Relaxed crystal structures

KVF3 (P63/mmc), relaxed in r2SCAN+U:
{"group": "P6_3/mmc", "cell": {"a": 5.855, "c": 9.896}, "sites": [["K", "2a", 0, 0, 0], ["K", "2c", "1/3", "2/3", 0.25], ["V", "4f", "1/3", "2/3", 0.6167], ["F", "6g", 0.5, 0, 0], ["F", "6h", 0.1745, 0.349, 0.75]]}

NaVF3 (R-3), relaxed in r2SCAN+U:
{"group": "R-3", "cell": {"a": 5.42, "c": 15.224}, "sites": [["Na", "6c", 0, 0, 0.3566], ["V", "6c", 0, 0, 0.1587], ["F", "18f", 0.3136, 0.0195, 0.2435]]}

NaVF3 (P6322), relaxed in r2SCAN+U:
{"group": "P6_322", "cell": {"a": 5.452, "c": 5.332}, "sites": [["V", "2b", 0, 0, 0.25], ["Na", "2c", "1/3", "2/3", 0.25], ["F", "6g", 0.2928, 0, 0]]}

Na5V2F9 (Cm), relaxed in r2SCAN+U:
{"group": "Cm", "cell": {"a": 5.706, "b": 9.804, "c": 7.903, "beta": 103.82}, "sites": [["V", "2a", 0.052, 0, 0.157], ["V", "2a", 0.1807, 0, 0.5134], ["Na", "4b", 0.0785, 0.3305, 0.2146], ["Na", "2a", 0.3138, 0, 0.8752], ["Na", "4b", 0.2745, 0.3323, 0.7889], ["F", "2a", 0.6952, 0, 0.0186], ["F", "4b", 0.1617, 0.1626, 0.0208], ["F", "2a", 0.3944, 0, 0.322], ["F", "4b", 0.9719, 0.1409, 0.33], ["F", "2a", 0.9554, 0, 0.6822], ["F", "4b", 0.3833, 0.1436, 0.677]]}

K3VF5 (P63/mcm), relaxed in r2SCAN+U:
{"group": "P6_3/mcm", "cell": {"a": 7.337, "c": 6.056}, "sites": [["K", "6g", 0.5654, 0, 0.25], ["V", "2b", 0, 0, 0], ["F", "6g", 0.2011, 0, 0.25], ["F", "4d", "1/3", "2/3", 0]]}
